Relaxed structures: amorphous In62Al16Ga15Sn7 oxide

A learned potential made each cell by melting and quenching, and DFT then relaxed it at 0 K.

A cell of the glass, with its volume free (Al6Ga6In24O60Sn3), relaxed in r2SCAN+rVV10:
99
Lattice="10.7745 0 0 0 10.7745 0 0 0 10.7745" pbc="T T T"
Ga 2.463 5.328 0
O 2.851 9.376 0.424
O 2.471 3.569 0.515
In 0.563 2.172 0.624
In 6.449 2.601 0.628
O 5.58 8.348 0.597
O 3.923 6.172 0.7
O 1.27 6.525 0.708
O 9.03 6.829 0.659
Al 9.596 10.276 0.741
O 7.951 9.7 0.983
In 3.533 0.455 1.113
Al 8.224 5.349 1.082
O 10.65 8.845 1.098
O 9.963 0.942 1.662
O 6.867 6.271 1.8
In 2.986 7.733 1.77
O 4.798 3.231 2.063
O 2.044 1.359 2.232
O 0.428 3.576 2.153
In 5.136 5.343 2.217
In 6.271 9.238 2.343
O 7.208 1.91 2.421
O 8.691 4.585 2.555
O 4.932 0.108 2.664
In 2.513 3.627 2.712
Ga 10.658 7.982 2.761
O 4.572 8.09 3.089
O 1.642 7.767 3.33
In 9.035 1.589 3.409
Ga 10.262 4.379 3.542
O 3.522 5.367 3.547
In 5.443 1.913 3.626
O 10.169 6.413 3.73
In 7.934 6.288 3.779
O 7.531 8.321 3.795
O 10.189 9.374 3.893
Al 1.899 1.055 3.952
O 6.369 4.852 4.237
O 3.171 2.297 4.399
O 1.165 4.288 4.465
O 2.429 10.323 4.563
O 8.111 0.265 4.738
O 0.302 1.259 4.722
O 9.179 3.258 4.811
In 4.009 9.006 4.84
In 1.545 6.275 4.857
Ga 8.602 9.253 4.965
O 6.448 2.267 5.411
In 4.844 5.662 5.396
In 0.842 9.375 5.484
O 5.348 7.619 5.699
O 5.014 10.691 5.665
Sn 7.521 3.931 5.848
O 8.256 5.865 5.906
In 2.412 3.38 6.037
O 2.361 7.987 5.959
Ga 6.826 0.519 6.131
O 3.054 5.318 6.289
O 9.82 8.557 6.345
Al 10.632 1.465 6.434
O 7.526 9.554 6.712
O 0.565 5.983 6.852
O 0.669 2.875 7.015
O 5.895 4.634 6.962
Ga 4.253 0.623 7.221
O 0.571 10.714 7.162
O 9.09 1.267 7.376
In 9.425 6.747 7.39
O 3.378 2.209 7.492
In 6.159 8.073 7.488
O 6.002 1.048 7.792
In 2.421 6.812 7.772
O 8.155 3.682 7.908
In 9.344 9.99 7.986
O 3.474 10.144 8.329
In 0.341 4.319 8.407
O 4.343 7.298 8.435
Sn 6.616 4.721 8.842
O 7.124 6.651 8.76
Al 8.825 2.288 8.859
O 2.319 4.884 8.975
O 1.272 8.166 9.029
O 9.145 8.273 9.101
O 6.341 9.483 9.142
In 1.508 10.301 9.143
O 10.034 5.822 9.2
Al 6.314 0.458 9.401
In 3.446 2.766 9.506
O 10.287 2.839 9.673
O 5.23 3.734 9.85
In 4.319 8.796 9.815
O 7.673 1.459 9.9
O 10.261 10.635 9.871
O 2.146 1.211 10.234
Sn 10.643 7.41 10.333
O 5.049 1.063 10.513
In 7.458 8.02 10.514
O 7.613 4.275 10.627

A cell of the glass, with its volume free (Al6Ga6In24O60Sn3), relaxed in r2SCAN+rVV10:
99
Lattice="10.7989 0 0 0 10.7989 0 0 0 10.7989" pbc="T T T"
In 3.398 6.699 0.127
Ga 6.383 9.098 0.097
O 6.664 2.525 0.276
O 5.302 7.607 0.394
O 9.952 9.035 0.423
O 1.754 10.399 0.488
O 10.427 6.192 0.632
In 3.777 10.739 1.217
O 7.901 6.467 1.258
In 4.734 3.058 1.355
In 7.174 0.816 1.61
O 1.434 3.746 1.587
O 9.158 3.955 1.639
O 9.345 0.647 1.65
O 7.012 9.469 1.849
In 10.653 2.366 1.94
In 5.884 6.456 1.953
O 3.589 6.307 2.165
O 5.171 1.055 2.265
O 6.026 4.441 2.258
Ga 1.48 9.828 2.27
Sn 9.581 5.856 2.383
O 3.242 9.228 2.49
In 9.005 9.305 2.526
Ga 7.647 3.75 2.709
O 1.257 0.794 2.845
O 0.2 8.745 2.884
O 3.702 3.017 3.201
In 2.493 4.736 3.203
O 7.395 2.087 3.313
O 0.434 5.705 3.655
O 9.04 7.426 3.749
O 6.06 7.302 3.812
O 10.197 2.63 4.03
O 8.402 4.969 3.973
In 4.036 7.918 4.049
In 4.721 1.423 4.31
O 8.519 10.398 4.281
In 1.099 1.49 4.746
O 3.648 5.764 4.722
In 0.416 7.721 4.673
O 4.879 10.097 4.891
In 8.621 1.604 5.022
Sn 7.568 6.61 4.987
O 2.271 8.527 4.952
In 10.486 4.479 5.303
O 1.566 3.493 5.359
In 6.894 9.904 5.486
Al 4.74 4.75 5.645
O 2.91 1.017 5.688
O 6.649 1.264 5.756
O 4.837 2.977 5.801
O 6.414 5.237 6.021
O 7.171 8.029 6.309
O 10.615 0.898 6.372
O 10.222 8.562 6.371
In 3.249 9.806 6.434
O 9.112 3.317 6.503
O 8.95 5.981 6.531
O 0.722 6.175 6.466
O 4.399 7.925 6.468
In 2.811 2.838 6.931
Al 5.79 2.056 7.12
O 3.729 4.826 7.137
In 2.741 6.728 7.075
Al 10.06 10.154 7.105
O 8.33 10.384 7.121
Al 10.188 7.059 7.297
Ga 7.85 4.632 7.366
O 1.897 8.555 7.606
In 5.837 7.484 7.916
In 10.331 2.488 8.098
O 6.719 3.258 8.059
O 5.89 0.614 8.205
O 4.349 2.48 8.341
O 3.18 0.055 8.354
O 1.41 3.195 8.462
Ga 7.396 10.473 8.66
O 6.832 5.748 8.758
O 10.703 10.268 8.785
In 4.903 4.579 8.9
O 4.073 6.632 8.909
O 8.826 1.448 9.03
O 9.946 7.141 9.025
O 8.942 4.161 9.123
O 6.937 8.688 9.137
Al 4.447 0.864 9.287
In 1.895 9.6 9.36
Ga 7.719 2.789 9.636
In 8.531 5.941 10.151
O 1.709 7.735 10.387
O 5.017 10.341 10.445
Sn 9.846 0.153 10.511
In 1.985 3.017 10.497
O 7.774 10.633 10.474
O 0.144 1.896 10.612
Al 10.786 7.639 10.551
O 3.793 4.45 10.683
O 3.641 1.721 10.764

A cell of the glass, with its volume free (Al7Ga6In25O61Sn2), relaxed in r2SCAN+rVV10:
101
Lattice="10.8697 0 0 0 10.8697 0 0 0 10.8697" pbc="T T T"
O 5.166 8.8 0
O 8.197 7.033 0.292
O 5.852 0.717 0.56
In 10.59 2.824 0.565
In 5.391 6.635 0.609
O 7.815 9.74 0.638
O 9.661 0.77 0.803
O 1.655 1.78 0.865
O 2.699 9.866 0.859
Ga 8.422 5.315 1.071
In 2.515 7.678 1.143
O 3.573 5.903 1.336
Al 6.142 3.431 1.386
O 6.599 5.114 1.461
Al 7.704 8.249 1.49
In 10.364 9.465 1.649
In 7.753 0.691 1.748
In 4.854 10.079 1.686
Al 2.118 0.406 1.795
O 0.63 7.695 1.913
O 7.469 2.673 2.189
O 4.73 3.063 2.377
O 6.317 7.619 2.365
O 10.213 3.049 2.58
O 9.204 5.699 2.669
O 3.936 8.392 2.749
O 8.813 8.618 2.828
O 0.865 10.486 2.853
O 3.455 0.356 2.977
In 3.561 4.65 3.029
O 6.206 10.786 3.224
In 0.225 6.282 3.366
O 1.537 4.682 3.465
O 8.867 0.72 3.746
In 4.883 1.564 3.992
In 8.388 2.89 3.993
Ga 0.505 3.254 3.958
Al 5.125 7.715 3.998
In 2.495 9.279 3.956
In 8.046 6.771 4.06
O 4.619 5.993 4.259
O 1.648 7.299 4.564
In 7.639 9.961 4.579
O 1.425 1.869 4.711
In 10.752 0.32 4.768
O 6.669 8.057 4.894
O 3.799 3.445 5.018
O 7.56 4.902 4.95
O 6.511 2.428 5.06
O 9.866 6.531 5.202
O 9.997 3.352 5.253
O 4.02 8.511 5.356
O 9.503 9.45 5.465
In 5.622 4.475 5.636
O 1.476 9.96 5.595
O 4.042 0.846 5.92
Ga 2.762 2.206 6.011
In 0.159 8.153 5.971
In 3.057 6.608 6.121
In 9.11 4.92 6.478
O 7.454 10.669 6.524
O 10.179 0.669 6.733
O 4.92 6.076 6.877
In 3.301 9.969 6.854
In 6.79 1.7 7.04
Al 9.071 10.225 7.239
O 1.703 7.674 7.27
O 1.913 2.266 7.629
In 10.565 2.449 7.567
O 8.419 3.005 7.615
O 5.726 3.662 7.628
O 10.826 4.517 7.563
O 2.712 5.224 7.936
O 10.084 8.729 7.888
O 8.014 5.835 8.049
In 5.78 7.444 8.08
O 4.652 9.224 8.287
Ga 4.346 4.619 8.591
O 7.401 8.485 8.64
O 2.055 10.122 8.593
O 5.988 0.988 8.753
Ga 1.079 5.164 8.858
O 8.696 10.86 8.914
Sn 1 8.457 9.009
In 7.414 4.108 9.133
In 9 7.286 9.181
O 0.109 1.552 9.505
O 5.492 5.852 9.537
O 0.132 6.669 9.52
Sn 2.171 2.095 9.701
O 3.909 3.152 9.689
In 6.744 10.164 9.663
Ga 3.532 9.651 9.842
Al 9.993 0.176 10.031
O 3.652 0.71 10.004
O 2.676 7.868 9.981
Al 5.124 1.787 10.062
O 1.174 3.873 10.178
O 6.291 3.09 10.546
O 10.747 9.481 10.452
O 9.027 4.161 10.671

A cell of the glass, with its volume free (Al6Ga6In24O60Sn3), relaxed in r2SCAN+rVV10:
99
Lattice="10.7531 0 0 0 10.7531 0 0 0 10.7531" pbc="T T T"
In 1.405 2.835 0
Al 6.076 7.412 0.124
Ga 3.221 9.327 0.402
In 4.352 4.183 0.519
O 7.66 4.233 0.539
In 1.93 6.772 0.579
O 10.47 3.711 0.67
O 1.422 0.992 0.827
In 4.998 0.952 0.806
Ga 9.203 7.566 0.918
O 4.837 8.333 0.928
O 1.437 8.934 0.989
O 10.603 6.279 1.148
In 8.685 2.573 1.167
O 7.414 7.148 1.246
In 10.585 10.375 1.197
O 6.961 0.549 1.373
O 2.36 4.809 1.487
O 5.064 5.499 1.9
O 3.957 2.474 1.982
O 3.811 10.372 1.989
In 7.131 5.349 2.34
O 9.286 0.912 2.42
O 9.726 8.651 2.424
In 0.314 4.545 2.599
O 2.726 7.389 2.582
In 2.4 1.035 2.729
O 6.56 3.317 3.008
O 9.068 3.961 2.998
In 4.869 8.623 3.009
In 1.064 8.446 3.197
O 0.986 2.624 3.315
Sn 7.506 0.31 3.413
In 3.517 5.609 3.361
O 6.888 9.18 3.426
O 0.896 10.494 3.422
Ga 4.908 2.62 3.597
O 5.725 1.001 4.055
O 7.847 6.272 4.086
Al 7.883 3.395 4.185
In 10.361 1.138 4.349
O 1.49 5.204 4.306
In 8.651 8.199 4.302
O 4.853 6.86 4.394
O 3.281 1.587 4.602
O 8.309 1.805 4.692
O 10.72 7.592 4.687
O 3.884 9.33 4.73
O 4.175 3.983 4.762
O 8.858 10.238 5.041
In 2.058 3.235 5.135
O 7.16 4.225 5.512
In 4.522 0.3 5.698
Ga 4.041 7.793 5.746
Al 7.904 5.842 5.886
O 0.572 2.015 5.975
Sn 0.603 6.259 6.002
O 9.631 5.11 6.072
O 8.269 7.553 6.314
O 2.39 7.249 6.354
Al 8.115 0.114 6.58
In 5.407 3.909 6.557
O 6.375 10.582 6.638
O 1.43 4.473 6.926
In 10.182 3.351 7.137
O 9.028 1.527 7.287
O 4.928 7.843 7.384
O 3.442 10.069 7.366
O 4.368 1.941 7.521
O 6.837 5.788 7.489
O 4.115 5.182 7.682
O 0.17 7.355 7.694
O 6.666 3.209 8.075
In 1.943 8.444 8.058
O 8.773 9.948 8.052
Al 5.33 6.366 8.189
In 8.962 7.868 8.227
In 5.351 9.659 8.335
Ga 2.473 4.734 8.435
In 2.639 0.936 8.468
O 1.015 10.229 8.622
Sn 10.17 0.619 8.658
Al 5.664 2.04 8.814
O 0.859 2.114 8.765
O 9.481 4.047 8.923
O 6.313 0.498 9.308
In 7.508 4.713 9.272
O 1.302 5.559 9.635
O 6.684 8.518 9.595
O 3.047 3.457 9.679
O 8.904 6.496 9.817
O 2.963 7.906 9.804
O 5.588 5.988 9.908
O 3.801 10.735 10.016
Ga 10.273 5.216 10.159
O 9.33 1.003 10.446
O 5.437 2.652 10.437
In 7.737 10.245 10.396
O 9.451 9.074 10.579

A cell of the glass, with its volume free (Al6Ga6In24O60Sn3), relaxed in r2SCAN+rVV10:
99
Lattice="10.8026 0 0 0 10.8026 0 0 0 10.8026" pbc="T T T"
Ga 9.169 6.803 0.146
O 4.996 9.916 0.093
O 7.691 0.761 0.303
O 5.011 5.554 0.601
O 0.037 10.786 0.601
O 3.622 2.084 0.808
In 6.803 4.477 0.873
In 1.924 3.455 1.079
O 3.94 7.72 1.513
O 6.84 8.559 1.528
O 9.182 2.4 1.821
O 0.685 8.501 1.759
O 0.191 4.448 1.996
O 9.134 7.168 1.995
Ga 1.123 0.089 2.097
Al 3.947 5.897 2.063
O 2.847 10.125 2.096
In 5.037 9.518 2.158
In 7.626 1.236 2.42
O 1.381 1.924 2.418
O 6.326 3.241 2.449
In 0.216 6.414 2.467
Ga 2.388 8.323 2.541
O 3.395 4.148 2.583
O 2.247 6.419 2.702
In 4.396 2.201 2.759
Al 8.066 8.392 2.757
O 5.739 0.531 2.95
Al 9.833 3.536 2.96
O 8.262 10.087 3.355
O 8.497 4.566 3.521
O 4.804 6.103 3.59
O 0.214 0.091 3.715
O 3.271 1.117 4.242
Ga 6.788 3.823 4.213
O 7.49 7.544 4.177
O 5.235 8.923 4.215
O 2.224 8.686 4.41
Sn 1.397 1.739 4.45
O 10.465 2.824 4.468
O 7.556 2.066 4.571
Al 5.802 7.077 4.635
In 3.535 4.738 4.73
O 10.648 6.045 4.701
O 5.023 3.224 4.923
In 6.854 10.384 4.872
In 3.626 10.091 5.083
In 8.585 6.01 5.165
O 6.632 5.37 5.31
Al 10.411 10.523 5.286
O 2.067 3.359 5.468
In 0.951 7.565 5.606
O 10.142 8.88 5.823
In 0.272 4.291 5.93
O 2.532 6.094 5.939
O 5.274 0.463 6.044
O 1.118 0.353 6.085
Al 8.349 2.164 6.149
O 9.059 0.517 6.158
O 5.096 7.192 6.274
O 9.082 3.758 6.52
Ga 5.11 2.34 6.619
O 7.151 9.037 6.572
Ga 3.432 7.329 7.057
O 3.606 9.292 7.101
O 6.907 2.324 7.255
O 8.722 6.485 7.32
In 6.679 6.98 7.576
O 1.502 7.76 7.623
In 8.981 9.483 7.554
O 3.971 3.335 7.738
In 5.602 9.995 7.761
O 0.65 4.509 7.95
In 1.718 10.02 7.879
In 8.45 4.54 8.409
O 6.449 5.186 8.493
In 1.97 2.959 8.604
O 2.381 0.966 8.704
O 10.637 9.856 8.734
O 7.577 10.591 8.694
O 3.652 6.597 8.793
O 5.138 0.901 8.858
In 1.517 6.071 9.013
O 5.959 8.297 9.09
O 8.763 2.593 9.201
Sn 6.956 1.685 9.291
In 4.671 4.56 9.394
O 2.312 9.208 9.973
O 2.619 4.522 10.061
In 3.589 0.539 10.322
O 0.762 2.677 10.318
O 6.059 3.162 10.265
In 4.163 8.014 10.266
O 8.996 8.494 10.26
O 0.233 6.869 10.447
Sn 0.303 8.985 10.543
In 7.178 9.547 10.53
O 8.406 5.232 10.554
In 9.842 1.725 10.762

A cell of the glass, with its volume free (Al7Ga6In25O61Sn2), relaxed in r2SCAN+rVV10:
101
Lattice="10.7842 0 0 0 10.7842 0 0 0 10.7842" pbc="T T T"
O 7.775 2.549 0.067
In 5.773 2.869 0.131
In 9.293 7.426 0.065
In 2.622 10.573 0.053
Al 0.52 2.072 0.188
O 5.829 5 0.176
In 3.675 5.384 0.329
O 3.697 3.147 0.451
O 9.841 5.219 0.472
O 0.366 7.504 1.103
Al 5.722 10.549 1.231
O 1.712 1.292 1.281
In 6.43 7.038 1.404
O 10.27 2.577 1.542
O 7.428 10.646 1.469
In 8.566 3.762 1.584
O 2.086 5.055 1.716
Ga 0.424 5.759 1.687
O 2.467 9.472 1.712
O 5.281 1.387 1.886
O 4.426 6.592 1.953
O 8.429 7.785 2.002
O 5.658 9.018 2.087
O 9.966 10.491 2.228
In 3.23 2.356 2.351
O 7.493 5.425 2.506
In 0.64 8.976 2.632
In 3.861 8.454 2.792
O 4.533 3.911 2.953
O 7.539 2.605 3.096
In 0.126 1.365 3.207
In 8.126 9.681 3.206
O 10.279 5.349 3.256
In 3.25 5.493 3.475
Al 5.878 1.778 3.609
O 2.175 7.531 3.61
O 1.73 2.878 3.835
Sn 8.789 6.629 3.802
In 6.147 4.727 3.999
O 4.079 1.503 4.161
O 10.114 8.181 4.177
O 0.964 10.481 4.316
O 6.455 0.236 4.383
O 7.331 7.846 4.354
O 4.931 6.194 4.685
O 10.01 2.666 4.789
Ga 8.145 2.87 4.893
O 4.112 8.815 4.938
In 0.319 4.524 5.036
O 6.213 2.911 5.09
O 8.066 4.879 5.092
O 8.867 10.487 5.114
O 2.102 5.631 5.263
Ga 2.684 2.462 5.42
Ga 2.613 7.574 5.45
In 4.43 10.729 5.551
Sn 10.559 9.588 5.662
In 5.831 7.707 5.835
Al 7.327 0.208 6.009
O 10.112 6.112 6.181
O 2.685 0.826 6.263
O 3.897 3.574 6.274
O 8.162 1.784 6.511
O 1.25 8.316 6.492
O 1.248 3.322 6.593
O 6.808 9.414 6.686
O 5.725 0.833 6.934
O 3.76 7.036 6.935
In 10.231 2.167 7.008
In 5.648 2.898 7.167
In 2.784 5.056 7.194
In 8.366 5.329 7.223
O 0.258 0.245 7.363
O 6.948 6.957 7.502
Al 10.756 7.201 7.45
O 9.831 8.829 7.502
Ga 2.22 0.148 7.861
O 9.602 3.811 8.048
O 3.858 9.901 7.998
O 6.666 4.397 8.058
O 1.357 6.344 8.327
In 7.725 8.755 8.473
In 2.928 8.006 8.588
Ga 5.295 0.23 8.786
O 9.6 6.58 8.795
Al 10.564 10.078 8.901
O 3.531 4.498 9.031
O 4.874 2.123 9.093
In 5.882 6.026 9.107
O 1.482 9.517 9.223
O 7.08 10.652 9.239
O 2.383 1.26 9.312
In 0.012 4.872 9.341
Al 3.065 2.875 9.592
O 10.435 0.902 9.906
O 4.191 7.077 9.897
O 9.323 9.346 9.941
O 1.255 3.392 10.043
O 7.193 7.414 10.225
O 4.692 10.509 10.585
In 8.544 0.534 10.751
